Relaxed structures: amorphous W60Ir40

A learned potential made each cell by melting and quenching, and DFT then relaxed it at 0 K.

A cell of the glass, with its volume free (40 Ir and 60 W atoms), relaxed in r2SCAN:
100
Lattice="11.6329 0 0 0 11.6329 0 0 0 11.6329" pbc="T T T"
Ir 1.73 9.887 0.1
W 1.853 0.992 0.199
Ir 5.099 6.927 0.241
Ir 6.998 11.447 0.296
W 8.273 2.74 0.727
W 11.131 3.032 0.703
Ir 9.197 9.914 0.72
W 5.395 3.996 0.751
Ir 7.441 5.55 1.005
W 11.277 11.603 1.026
W 3.063 5.695 1.112
W 7.173 8.322 1.194
Ir 0.207 5.6 1.525
Ir 9.637 7.348 1.504
W 4.131 8.869 1.636
Ir 3.917 1.598 1.675
W 2.024 3.54 1.688
Ir 1.822 7.823 2.146
W 11.365 9.203 2.161
W 9.517 4.643 2.342
Ir 6.425 1.991 2.362
W 2.487 10.883 2.39
W 5.455 11.071 2.425
W 8.33 0.123 2.55
W 5.483 6.21 2.714
W 1.041 1.518 2.826
Ir 10.046 1.871 2.821
Ir 4.438 3.908 3.169
W 8.823 9.366 3.369
Ir 6.187 8.738 3.527
W 7.135 4.146 3.596
W 8.053 6.697 3.613
Ir 0.082 3.903 3.702
W 1.985 5.662 3.791
W 11.358 11.126 3.839
W 10.933 6.562 3.866
Ir 3.743 7.538 4.036
W 4.628 1.131 4.296
Ir 2.426 2.978 4.455
W 1.524 9.076 4.523
W 4.052 10.042 4.68
Ir 6.679 11.038 4.798
W 7.866 1.872 4.938
Ir 2.135 0.267 4.985
W 9.52 4.131 5.057
Ir 10.643 8.87 5.194
W 11.13 1.743 5.326
W 9.297 11.299 5.508
Ir 7.914 8.528 5.715
Ir 5.389 3.825 5.771
W 5.576 7.168 5.814
Ir 7.71 5.721 6.012
W 3.372 5.482 6.12
Ir 0.842 6.999 6.083
W 0.882 4.319 6.245
W 3.483 2.209 6.605
W 9.958 6.704 6.556
Ir 3.19 8.225 6.588
Ir 5.956 1.171 6.673
Ir 0.199 10.797 6.685
W 5.417 9.799 7.013
Ir 7.518 3.281 7.232
Ir 1.098 1.539 7.349
W 3.04 11.073 7.263
W 10.015 2.739 7.377
Ir 7.73 10.896 7.473
W 9.908 9.236 7.731
W 5.986 5.368 7.86
W 1.278 8.943 8.138
W 7.331 8.062 8.176
Ir 2.099 6.322 8.375
W 10.24 0.432 8.493
Ir 2.406 3.656 8.494
Ir 11.443 4.609 8.54
W 5.106 2.999 8.605
W 8.793 5.352 8.571
W 4.699 7.63 8.646
W 11.16 7.108 8.958
W 7.626 1.445 9.061
Ir 5.54 11.433 9.05
W 3.324 1.138 9.357
W 1.046 11.359 9.439
Ir 3.455 9.775 9.504
W 0.609 2.309 9.923
W 4.16 5.288 9.872
W 8.21 10.308 9.884
Ir 9.682 3.065 9.974
W 7.13 3.95 10.147
W 6.939 6.487 10.21
Ir 10.9 9.748 10.229
W 9.041 7.882 10.519
Ir 5.979 9.184 10.584
W 1.263 5.088 10.711
W 2.684 7.579 10.769
Ir 5.614 1.8 11.028
Ir 3.274 3.17 11.047
Ir 9.479 0.698 11.095
W 9.863 5.356 11.186
W 0.189 7.586 11.469
W 4.293 11.136 11.508

A cell of the glass, with its volume free (40 Ir and 60 W atoms), relaxed in r2SCAN:
100
Lattice="11.6455 0 0 0 11.6455 0 0 0 11.6455" pbc="T T T"
W 4.606 1.596 0.144
W 1.547 5.224 0.205
Ir 10.298 8.85 0.238
W 8.226 5.851 0.341
Ir 3.274 7.522 0.359
W 0.078 2.616 0.606
Ir 5.897 11.123 0.824
Ir 5.746 6.236 1.119
W 4.098 3.946 1.326
W 10.562 5.216 1.36
Ir 0.646 7.5 1.392
W 7.978 0.873 1.507
W 6.708 3.502 1.555
W 0.585 10.41 1.59
W 7.643 8.387 1.656
Ir 3.517 11.34 2.038
W 2.373 1.888 2.138
Ir 5.015 8.759 2.146
Ir 9.545 10.486 2.15
W 9.364 3.232 2.478
Ir 2.756 5.903 2.469
Ir 9.823 7.468 2.507
Ir 11.379 1.223 2.639
Ir 5.519 1.467 2.663
W 2.482 8.727 2.75
W 0.721 4.057 2.943
W 7.914 5.559 3.034
W 6.889 10.487 3.23
W 5.27 4.963 3.566
Ir 8.79 0.862 3.918
Ir 3.07 3.573 3.938
W 11.535 8.782 3.901
W 1.729 11.119 3.874
Ir 7.222 3.017 4.111
W 10.661 5.497 4.243
W 6.495 7.724 4.17
Ir 1.397 6.714 4.471
W 8.868 9.366 4.468
W 3.981 7.458 4.598
W 4.439 10.192 4.571
W 10.875 11.318 4.628
Ir 3.78 1.056 4.732
W 1.19 1.86 4.906
W 10.48 2.837 4.86
Ir 6.474 0.562 5.174
Ir 8.747 6.853 5.198
Ir 2.024 9.08 5.527
W 6.898 5.048 5.741
W 1.095 4.577 5.887
Ir 3.995 5.064 5.888
Ir 6.592 9.595 6.059
W 8.497 2.231 6.345
W 5.621 2.73 6.332
Ir 11.132 7.177 6.395
Ir 8.744 11.173 6.379
Ir 11.265 9.812 6.649
W 2.927 2.741 6.721
Ir 9.661 4.767 6.661
W 1.829 11.574 6.651
W 5.516 7.108 6.88
W 10.959 0.779 7.085
W 2.493 6.782 7.056
W 4.162 9.34 7.127
W 4.584 0.342 7.175
W 8.917 8.666 7.296
W 11.473 3.134 7.672
Ir 7.935 6.418 7.788
Ir 6.986 0.869 8.048
W 1.657 9.063 8.125
W 7.274 3.53 8.284
W 4.853 4.722 8.281
W 0.069 5.776 8.299
Ir 6.635 8.847 8.63
W 2.307 4.306 8.731
W 1.806 1.556 8.865
Ir 9.439 1.948 9.083
W 10.864 8.52 9.07
W 8.973 10.886 9.063
W 4.604 2.152 9.171
Ir 2.971 10.906 9.25
Ir 11.561 11.111 9.328
W 4.162 7.84 9.383
W 9.039 4.953 9.674
W 5.537 10.872 9.719
W 6.352 6.359 9.82
Ir 1.851 6.848 9.753
Ir 11.317 3.834 10.143
W 8.544 8.013 10.208
W 7.136 1.254 10.595
Ir 6.313 3.912 10.746
Ir 3.934 5.285 10.677
Ir 10.886 6.483 10.712
W 1.163 9.132 10.935
Ir 2.422 2.867 11.063
Ir 5.928 8.601 11.281
W 1.537 0.309 11.381
Ir 8.136 10.402 11.408
W 9.008 2.986 11.525
W 10.395 0.349 11.553
W 3.597 9.992 11.62

A cell of the glass, with its volume free (40 Ir and 60 W atoms), relaxed in r2SCAN:
100
Lattice="11.6409 0 0 0 11.6409 0 0 0 11.6409" pbc="T T T"
W 10.913 7.102 0.341
Ir 3.487 0.733 0.74
Ir 6.218 1.603 0.717
Ir 5.41 5.992 0.717
W 8.634 2.504 0.836
W 4.465 3.395 0.839
W 6.4 8.413 0.929
Ir 1.195 8.873 0.93
Ir 8.164 6.161 0.995
W 0.718 11.603 1.054
Ir 7.759 10.797 1.336
W 1.59 4.553 1.465
W 2.738 6.966 1.519
Ir 3.895 9.639 1.519
W 10.506 4.692 1.591
W 10.476 9.718 1.692
W 6.868 4.08 2.276
W 9.746 0.774 2.426
W 0.372 2.152 2.489
W 5.175 0.205 2.677
Ir 8.557 8.36 2.655
W 2.877 2.724 2.865
Ir 4.195 5.049 2.896
W 11.445 6.995 2.878
W 2.337 0.007 3.033
Ir 6.465 6.502 3.04
Ir 7.291 1.446 3.251
Ir 9.282 3.278 3.32
Ir 6.166 9.527 3.284
W 1.57 9.057 3.408
W 4.191 7.857 3.549
W 9.099 5.991 3.683
W 11.442 11.199 3.82
W 0.218 4.33 3.965
Ir 2.063 6.297 4.1
W 8.503 10.735 4.076
W 3.786 10.255 4.609
W 5.568 3.575 4.735
Ir 4.207 1.429 4.838
W 10.332 8.747 4.756
Ir 10.735 1.827 4.946
W 7.378 7.738 5.008
W 1.641 1.686 5.08
Ir 2.943 4.053 5.157
Ir 4.713 6.222 5.385
Ir 6.27 11.464 5.383
W 7.811 2.28 5.622
W 11.452 6.496 5.637
Ir 1.275 10.439 5.747
W 9.709 4.315 5.82
Ir 7.284 5.147 5.78
W 2.174 8.004 6.024
W 5.208 8.903 6.196
W 10.183 11.222 6.231
Ir 7.913 9.655 6.471
W 0.679 3.806 6.609
W 9.141 6.957 6.881
W 3.496 11.443 6.999
W 5.677 1.811 7.162
W 0.641 0.935 7.313
Ir 5.039 4.42 7.32
Ir 9.927 2.232 7.418
Ir 3.035 2.419 7.372
W 11.353 8.896 7.443
W 6.37 6.951 7.508
W 8.05 0.48 7.708
Ir 3.69 7.015 7.81
Ir 1.008 6.355 7.879
W 7.53 3.916 8.322
Ir 10.376 4.836 8.284
W 5.974 10.732 8.251
Ir 1.537 10.344 8.442
W 2.702 4.676 8.669
W 8.863 9.074 8.686
W 3.93 9.346 8.738
W 10.415 11.42 8.866
Ir 0.643 2.979 9.036
Ir 8.127 6.431 9.418
W 10.63 7.178 9.428
Ir 3.752 0.735 9.544
Ir 6.57 1.478 9.697
W 4.72 3.235 9.669
Ir 5.472 5.892 9.702
W 9.179 2.275 9.795
Ir 6.533 8.6 9.85
W 1.714 7.701 10.062
Ir 0.897 0.591 10.198
W 8.043 11.017 10.311
W 11.335 9.618 10.5
W 0.581 5.152 10.637
W 9.535 4.678 10.79
W 2.59 10.317 10.903
W 2.391 2.708 10.999
Ir 3.197 5.386 11.019
W 4.178 7.923 10.992
W 6.976 4.111 11.089
W 5.371 10.858 11.075
Ir 8.818 8.595 11.431
Ir 10.029 0.347 11.539
Ir 11.403 2.696 11.591

A cell of the glass, with its volume free (40 Ir and 60 W atoms), relaxed in r2SCAN:
100
Lattice="11.6497 0 0 0 11.6497 0 0 0 11.6497" pbc="T T T"
W 3.403 0.448 0.064
Ir 5.921 1.515 0.106
W 10.017 9.414 0.276
W 2.588 7.022 0.406
W 7.452 8.696 0.745
Ir 8.14 11.581 0.654
W 8.464 2.73 0.804
Ir 4.718 5.503 0.763
Ir 5.615 10.49 0.774
W 3.484 3.12 0.991
Ir 0.852 4.417 0.994
W 11.524 6.993 1.2
W 1.221 9.639 1.39
W 7.287 5.68 1.643
W 10.959 2.352 1.712
W 4.884 8.042 1.706
Ir 10.724 11.389 1.722
Ir 1.564 0.726 1.846
Ir 6.052 3.401 2.108
Ir 9.218 7.401 2.137
Ir 9.9 4.734 2.151
W 4.356 1.124 2.389
Ir 3.423 10.302 2.378
W 6.967 0.931 2.692
Ir 2.859 4.969 2.709
W 8.693 10.124 2.751
W 2.216 7.574 2.988
W 11.196 8.991 3.216
W 1.479 2.835 3.358
W 0.362 5.613 3.404
Ir 5.887 10.09 3.449
W 6.957 7.697 3.469
Ir 9.349 1.268 3.554
W 5.197 5.513 3.579
W 8.177 3.495 3.727
W 0.165 11.622 4.163
Ir 2.721 0.551 4.287
Ir 10.834 3.32 4.47
W 9.376 5.812 4.512
W 4.472 7.866 4.63
Ir 1.903 9.565 4.577
W 3.721 2.998 4.68
Ir 9.219 8.456 4.768
Ir 5.495 0.921 4.872
Ir 7.794 11.187 4.931
Ir 6.15 3.694 5.195
W 2.394 5.424 5.245
W 0.138 7.368 5.317
W 4.265 10.368 5.592
Ir 6.956 6.33 5.762
Ir 6.729 8.985 5.823
Ir 10.157 0.602 5.988
W 1.239 2.139 6.13
W 7.786 1.732 6.336
W 11.349 5.048 6.327
W 11.418 9.759 6.384
Ir 4.531 5.721 6.524
Ir 8.531 4.258 6.554
W 2.524 7.943 6.558
Ir 1.889 11.353 6.621
W 8.896 10.062 6.97
W 9.429 7.378 7.132
Ir 3.361 3.506 7.179
W 6.421 11.221 7.397
Ir 4.285 1.062 7.472
W 10.466 2.721 7.493
W 5.123 7.927 7.483
W 5.993 3.781 7.778
W 1.8 5.465 7.881
Ir 3.798 10.017 8.084
W 0.132 7.522 8.194
W 11.617 0.527 8.366
Ir 8.925 0.589 8.451
Ir 10.23 5.212 8.622
Ir 1.23 3.011 8.744
W 7.66 5.681 8.726
W 7.424 8.351 8.706
W 1.329 9.846 8.768
Ir 6.469 1.623 9.012
W 2.501 0.563 9.233
W 10.232 9.785 9.193
W 8.487 3.17 9.291
W 2.857 7.472 9.304
W 4.767 5.598 9.395
W 4.099 2.608 9.816
Ir 5.101 11.236 9.924
W 7.699 10.564 10.053
W 5.229 8.621 10.226
W 9.44 7.465 10.256
W 0.349 5.796 10.383
W 10.819 3.258 10.522
Ir 2.681 4.716 10.556
Ir 0.535 8.398 10.749
W 10.011 0.853 10.822
W 6.387 3.935 10.925
Ir 6.734 6.665 10.951
Ir 2.946 9.598 10.958
Ir 0.541 11.21 11.007
W 1.389 2.128 11.198
W 9.121 5.108 11.379
